Relaxed crystal structures

HfO2 (Pbca), relaxed in HSE06:
{"group": "Pbca", "cell": {"a": 10.025, "b": 5.226, "c": 5.064}, "sites": [["Hf", "8c", 0.8844, 0.035, 0.2548], ["O", "8c", 0.7894, 0.3728, 0.125], ["O", "8c", 0.9778, 0.7388, 0.4982]]}
